Relaxed crystal structures

LaBi3Ni4O12 (P1), relaxed in r2SCAN+U+rVV10:
{"group": "P1", "cell": {"a": 5.356, "b": 5.629, "c": 7.734, "alpha": 91.61, "beta": 90.12, "gamma": 90.15}, "sites": [["La", "1a", 0.006, -0.0031, -0.0029], ["Bi", "1a", 0.0217, 0.1141, 0.4784], ["Bi", "1a", 0.4841, 0.6274, 0.4973], ["Bi", "1a", 0.5306, 0.4984, 0.9608], ["Ni", "1a", 0.0102, 0.5473, 0.2459], ["Ni", "1a", 0.0159, 0.5584, 0.7394], ["Ni", "1a", 0.517, 0.0575, 0.2466], ["Ni", "1a", 0.5225, 0.0604, 0.741], ["O", "1a", 0.1538, 0.582, 0.9942], ["O", "1a", 0.2084, 0.8518, 0.3034], ["O", "1a", 0.2313, 0.8379, 0.6744], ["O", "1a", 0.325, 0.3694, 0.3261], ["O", "1a", 0.351, 0.3821, 0.6947], ["O", "1a", 0.4352, 0.1333, -0.0007], ["O", "1a", 0.622, 0.984, 0.4902], ["O", "1a", 0.6903, 0.7105, 0.1662], ["O", "1a", 0.7073, 0.7563, 0.8026], ["O", "1a", 0.8104, 0.2844, 0.8167], ["O", "1a", 0.8502, 0.2188, 0.2232], ["O", "1a", 0.8645, 0.5312, 0.4947]]}

LaNi4(AsO3)(AsO5)(AsO4) (P1), relaxed in r2SCAN+U+rVV10:
{"group": "P1", "cell": {"a": 5.081, "b": 5.495, "c": 8.193, "alpha": 93.39, "beta": 89.05, "gamma": 91.8}, "sites": [["La", "1a", -0.0034, 0.0031, 0.0072], ["As", "1a", -0.0285, 0.0923, 0.4342], ["As", "1a", 0.4623, 0.5361, 0.5378], ["As", "1a", 0.5517, 0.5082, 0.9608], ["Ni", "1a", -0.0214, 0.5637, 0.2811], ["Ni", "1a", 0.0175, 0.5491, 0.7378], ["Ni", "1a", 0.4802, 0.1042, 0.2646], ["Ni", "1a", 0.5443, 0.0306, 0.7099], ["O", "1a", 0.2419, 0.6303, 0.9487], ["O", "1a", 0.1427, 0.89, 0.2851], ["O", "1a", 0.278, 0.7736, 0.6194], ["O", "1a", 0.3335, 0.4328, 0.3554], ["O", "1a", 0.3484, 0.3319, 0.677], ["O", "1a", 0.4209, 0.2201, 0.0349], ["O", "1a", 0.6464, 0.981, 0.4667], ["O", "1a", 0.7019, 0.6683, 0.1248], ["O", "1a", 0.7132, 0.7563, 0.8221], ["O", "1a", 0.7849, 0.3115, 0.847], ["O", "1a", 0.8502, 0.2306, 0.2503], ["O", "1a", 0.7961, 0.5291, 0.5185]]}

Bi3Ni4ScO12 (P1), relaxed in r2SCAN+U+rVV10:
{"group": "P1", "cell": {"a": 5.233, "b": 5.522, "c": 7.673, "alpha": 91.19, "beta": 90.09, "gamma": 90.23}, "sites": [["Sc", "1a", -0.0157, -0.0083, 0.0019], ["Bi", "1a", 0.0244, 0.1124, 0.4786], ["Bi", "1a", 0.4788, 0.631, 0.489], ["Bi", "1a", 0.5238, 0.4984, 0.9693], ["Ni", "1a", 0.0107, 0.5463, 0.2365], ["Ni", "1a", 0.0146, 0.5602, 0.7462], ["Ni", "1a", 0.5124, 0.0538, 0.2342], ["Ni", "1a", 0.5158, 0.059, 0.7475], ["O", "1a", 0.1507, 0.6306, 0.9917], ["O", "1a", 0.2084, 0.847, 0.3047], ["O", "1a", 0.2245, 0.8415, 0.6665], ["O", "1a", 0.3346, 0.3712, 0.3111], ["O", "1a", 0.3573, 0.3885, 0.6949], ["O", "1a", 0.3673, 0.1321, -0.0068], ["O", "1a", 0.6243, 0.9921, 0.4897], ["O", "1a", 0.6932, 0.7245, 0.1677], ["O", "1a", 0.7182, 0.7693, 0.8215], ["O", "1a", 0.8192, 0.2654, 0.84], ["O", "1a", 0.8573, 0.2069, 0.196], ["O", "1a", 0.861, 0.5246, 0.4947]]}

Ni4ScSb3O12 (P1), relaxed in r2SCAN+U+rVV10:
{"group": "P1", "cell": {"a": 5.216, "b": 5.453, "c": 7.663, "alpha": 93.07, "beta": 90.34, "gamma": 93.01}, "sites": [["Sc", "1a", -0.0123, -0.0134, 0.0262], ["Sb", "1a", 0.0058, 0.1086, 0.4637], ["Sb", "1a", 0.5, 0.6148, 0.5278], ["Sb", "1a", 0.5224, 0.5012, 0.9608], ["Ni", "1a", 0.0089, 0.5531, 0.2436], ["Ni", "1a", 0.0186, 0.5489, 0.7524], ["Ni", "1a", 0.4996, 0.0575, 0.2405], ["Ni", "1a", 0.5174, 0.0539, 0.7554], ["O", "1a", 0.1832, 0.6396, 0.9903], ["O", "1a", 0.1614, 0.8885, 0.2797], ["O", "1a", 0.2408, 0.8124, 0.647], ["O", "1a", 0.3324, 0.4039, 0.3449], ["O", "1a", 0.3781, 0.3829, 0.7116], ["O", "1a", 0.3628, 0.1625, 0.006], ["O", "1a", 0.6281, 0.9592, 0.4804], ["O", "1a", 0.6903, 0.711, 0.1494], ["O", "1a", 0.7105, 0.758, 0.8158], ["O", "1a", 0.8071, 0.2797, 0.8742], ["O", "1a", 0.8528, 0.2105, 0.2232], ["O", "1a", 0.8445, 0.5102, 0.5049]]}

LaNi4Sb3O12 (P1), relaxed in r2SCAN+U+rVV10:
{"group": "P1", "cell": {"a": 5.357, "b": 5.591, "c": 7.721, "alpha": 93.4, "beta": 89.72, "gamma": 93.62}, "sites": [["La", "1a", -0.0032, -0.002, -0.0055], ["Sb", "1a", 0.0004, 0.1123, 0.4579], ["Sb", "1a", 0.5045, 0.6187, 0.5348], ["Sb", "1a", 0.525, 0.4984, 0.9513], ["Ni", "1a", 0.0106, 0.5594, 0.248], ["Ni", "1a", 0.0195, 0.5503, 0.7394], ["Ni", "1a", 0.498, 0.0783, 0.253], ["Ni", "1a", 0.5198, 0.0611, 0.7401], ["O", "1a", 0.1863, 0.6011, 0.991], ["O", "1a", 0.167, 0.8943, 0.2847], ["O", "1a", 0.2449, 0.8135, 0.6534], ["O", "1a", 0.3292, 0.4118, 0.3536], ["O", "1a", 0.366, 0.3785, 0.7072], ["O", "1a", 0.4211, 0.1615, 0.0081], ["O", "1a", 0.624, 0.9575, 0.4778], ["O", "1a", 0.6977, 0.6916, 0.1364], ["O", "1a", 0.6884, 0.7492, 0.7901], ["O", "1a", 0.7975, 0.302, 0.8402], ["O", "1a", 0.8502, 0.2202, 0.2345], ["O", "1a", 0.8431, 0.5227, 0.4994]]}

LaNi2AsO6 (P1), relaxed in r2SCAN+U+rVV10:
{"group": "P1", "cell": {"a": 5.131, "b": 5.429, "c": 8.752, "alpha": 87.33, "beta": 89.01, "gamma": 94.13}, "sites": [["La", "1a", -0.0034, 0.0031, 0.0072], ["La", "1a", -0.0318, -0.0583, 0.46], ["As", "1a", 0.4176, 0.3755, 0.553], ["As", "1a", 0.5484, 0.5319, 0.9679], ["Ni", "1a", 0.0451, 0.4858, 0.2191], ["Ni", "1a", -0.0499, 0.4844, 0.7305], ["Ni", "1a", 0.4591, 0.1092, 0.2487], ["Ni", "1a", 0.4423, -0.0958, 0.7296], ["O", "1a", 0.2873, 0.7016, 0.9094], ["O", "1a", 0.1898, 0.8324, 0.2414], ["O", "1a", 0.2511, 0.6442, 0.6044], ["O", "1a", 0.2639, 0.3302, 0.3813], ["O", "1a", 0.1865, 0.1986, 0.69], ["O", "1a", 0.321, 0.3281, 0.0808], ["O", "1a", 0.5615, 1.0808, 0.5394], ["O", "1a", 0.7363, 0.6436, 0.1136], ["O", "1a", 0.7492, 0.7489, 0.8206], ["O", "1a", 0.6829, 0.29, 0.8744], ["O", "1a", 0.824, 0.169, 0.2327], ["O", "1a", 0.7243, 0.5304, 0.5388]]}

LaNi2SbO6 (P-1), relaxed in r2SCAN+U+rVV10:
{"group": "P-1", "cell": {"a": 5.348, "b": 5.556, "c": 7.865, "alpha": 93.62, "beta": 90.69, "gamma": 92.63}, "sites": [["La", "2i", 0.0135, 0.5545, 0.238], ["Ni", "1a", 0, 0, 0], ["Ni", "1b", 0, 0, 0.5], ["Ni", "1e", 0.5, 0.5, 0], ["Ni", "1h", 0.5, 0.5, 0.5], ["Sb", "2i", 0.4862, 0.0636, 0.2924], ["O", "2i", 0.1701, 0.03, 0.7406], ["O", "2i", 0.1706, 0.3285, 0.0244], ["O", "2i", 0.2175, 0.2626, 0.4178], ["O", "2i", 0.3174, 0.8613, 0.1114], ["O", "2i", 0.3349, 0.816, 0.4533], ["O", "2i", 0.4172, 0.5986, 0.7569]]}

BiNi2SbO6 (P-1), relaxed in r2SCAN+U+rVV10:
{"group": "P-1", "cell": {"a": 5.364, "b": 5.577, "c": 7.704, "alpha": 93.16, "beta": 89.95, "gamma": 93.57}, "sites": [["Bi", "2i", 0.0071, 0.5553, 0.2309], ["Ni", "1a", 0, 0, 0], ["Ni", "1b", 0, 0, 0.5], ["Ni", "1e", 0.5, 0.5, 0], ["Ni", "1h", 0.5, 0.5, 0.5], ["Sb", "2i", 0.4917, 0.0589, 0.2918], ["O", "2i", 0.1702, 0.041, 0.7462], ["O", "2i", 0.1596, 0.3353, 0.0238], ["O", "2i", 0.2225, 0.2559, 0.4012], ["O", "2i", 0.3176, 0.8548, 0.1086], ["O", "2i", 0.3412, 0.8158, 0.4603], ["O", "2i", 0.3954, 0.6029, 0.765]]}

Ni2SbAsO6 (P-1), relaxed in r2SCAN+U+rVV10:
{"group": "P-1", "cell": {"a": 5.234, "b": 5.567, "c": 7.458, "alpha": 93.34, "beta": 88.62, "gamma": 93.12}, "sites": [["As", "2i", -0.0205, 0.5511, 0.2037], ["Ni", "1a", 0, 0, 0], ["Ni", "1b", 0, 0, 0.5], ["Ni", "1e", 0.5, 0.5, 0], ["Ni", "1h", 0.5, 0.5, 0.5], ["Sb", "2i", 0.4947, 0.0492, 0.2869], ["O", "2i", 0.1638, 0.063, 0.7493], ["O", "2i", 0.1386, 0.3447, 0.0252], ["O", "2i", 0.2267, 0.2596, 0.381], ["O", "2i", 0.3321, 0.8505, 0.093], ["O", "2i", 0.3413, 0.8159, 0.4629], ["O", "2i", 0.3491, 0.5932, 0.7695]]}

LaNi4(AsO3)(AsO5)(AsO4) (P1), relaxed in r2SCAN:
{"group": "P1", "cell": {"a": 4.991, "b": 5.704, "c": 8.586, "alpha": 90.99, "beta": 90.02, "gamma": 89.3}, "sites": [["La", "1a", -0.0107, 0.0167, 0.0022], ["As", "1a", -0.0199, 0.0782, 0.4177], ["As", "1a", 0.4602, 0.4993, 0.5365], ["As", "1a", 0.5447, 0.5082, 0.9953], ["Ni", "1a", -0.0349, 0.5675, 0.2948], ["Ni", "1a", 0.0242, 0.5804, 0.7405], ["Ni", "1a", 0.4773, 0.1139, 0.2649], ["Ni", "1a", 0.544, -0.0038, 0.6662], ["O", "1a", 0.2854, 0.6671, 0.9247], ["O", "1a", 0.1354, 0.8811, 0.275], ["O", "1a", 0.2946, 0.7435, 0.6044], ["O", "1a", 0.3332, 0.4248, 0.3577], ["O", "1a", 0.3484, 0.3036, 0.6693], ["O", "1a", 0.4049, 0.2483, 0.0554], ["O", "1a", 0.6496, 0.9745, 0.4442], ["O", "1a", 0.6957, 0.6903, 0.1292], ["O", "1a", 0.8094, 0.8619, 0.7881], ["O", "1a", 0.795, 0.3906, 0.882], ["O", "1a", 0.851, 0.2467, 0.2503], ["O", "1a", 0.7999, 0.5136, 0.5252]]}

LaNi4Sb3O12 (P1), relaxed in r2SCAN:
{"group": "P1", "cell": {"a": 5.36, "b": 5.599, "c": 7.74, "alpha": 93.34, "beta": 89.76, "gamma": 93.67}, "sites": [["La", "1a", -0.0038, -0.0026, -0.0049], ["Sb", "1a", -0.0018, 0.1123, 0.4573], ["Sb", "1a", 0.5046, 0.6193, 0.5354], ["Sb", "1a", 0.5253, 0.4974, 0.9509], ["Ni", "1a", 0.0106, 0.5593, 0.248], ["Ni", "1a", 0.0197, 0.5513, 0.7404], ["Ni", "1a", 0.4948, 0.0835, 0.2548], ["Ni", "1a", 0.5194, 0.0609, 0.7409], ["O", "1a", 0.1863, 0.5998, 0.991], ["O", "1a", 0.166, 0.8945, 0.2841], ["O", "1a", 0.2455, 0.8126, 0.6554], ["O", "1a", 0.3284, 0.4129, 0.3533], ["O", "1a", 0.3649, 0.3777, 0.7077], ["O", "1a", 0.4228, 0.1607, 0.0088], ["O", "1a", 0.6207, 0.9594, 0.4776], ["O", "1a", 0.701, 0.6884, 0.1352], ["O", "1a", 0.689, 0.7492, 0.7892], ["O", "1a", 0.7973, 0.3023, 0.8385], ["O", "1a", 0.848, 0.2214, 0.2353], ["O", "1a", 0.8448, 0.5252, 0.4997]]}
